Relaxed structures from a DFT study of atomic Cl adsorbed on a free monolayer of WSe2

They can include metastable forms and reference structures, such as a clean host or a free molecule. Learned potentials proposed many of the starting structures, and made any amorphous part.

A slab (ClSe32W16, net moment 1 μB), relaxed in r2SCAN+rVV10 with the first atom held:
49
Lattice="13.1999 0 0 -6.5999 11.4314 0 0 0 20" pbc="T T F"
Se 1.65 0.953 5
Se 4.953 0.952 4.998
Se 8.25 0.952 5
Se 11.547 0.952 4.998
Se 0 3.815 4.993
Se 3.3 3.815 4.993
Se 6.599 3.808 5
Se 9.9 3.808 5
Se -1.648 6.669 4.997
Se 1.65 6.669 5
Se 4.948 6.669 4.997
Se 8.25 6.667 4.998
Se -3.296 9.523 4.995
Se 0 9.527 5.001
Se 3.3 9.527 5.001
Se 6.596 9.523 4.995
W -0.01 1.917 6.662
W 3.31 1.917 6.662
W 6.6 1.902 6.665
W 9.9 1.902 6.665
W -1.648 4.766 6.661
W 1.65 4.761 6.663
W 4.948 4.766 6.661
W 8.25 4.762 6.663
W -3.297 7.619 6.662
W -0.001 7.621 6.664
W 3.301 7.621 6.664
W 6.597 7.619 6.662
W -4.95 10.459 6.659
W -1.652 10.48 6.665
W 1.65 10.48 6.665
W 4.952 10.48 6.665
Se 1.65 0.961 8.271
Se 4.952 0.953 8.333
Se 8.25 0.952 8.331
Se 11.548 0.953 8.333
Se -0.003 3.817 8.332
Se 3.303 3.817 8.332
Se 6.599 3.811 8.327
Se 9.901 3.811 8.327
Se -1.649 6.667 8.329
Se 1.65 6.668 8.329
Se 4.949 6.667 8.329
Se 8.25 6.667 8.327
Se -3.296 9.519 8.33
Se 0 9.526 8.33
Se 3.3 9.526 8.33
Se 6.596 9.519 8.33
Cl 1.653 1.558 10.772
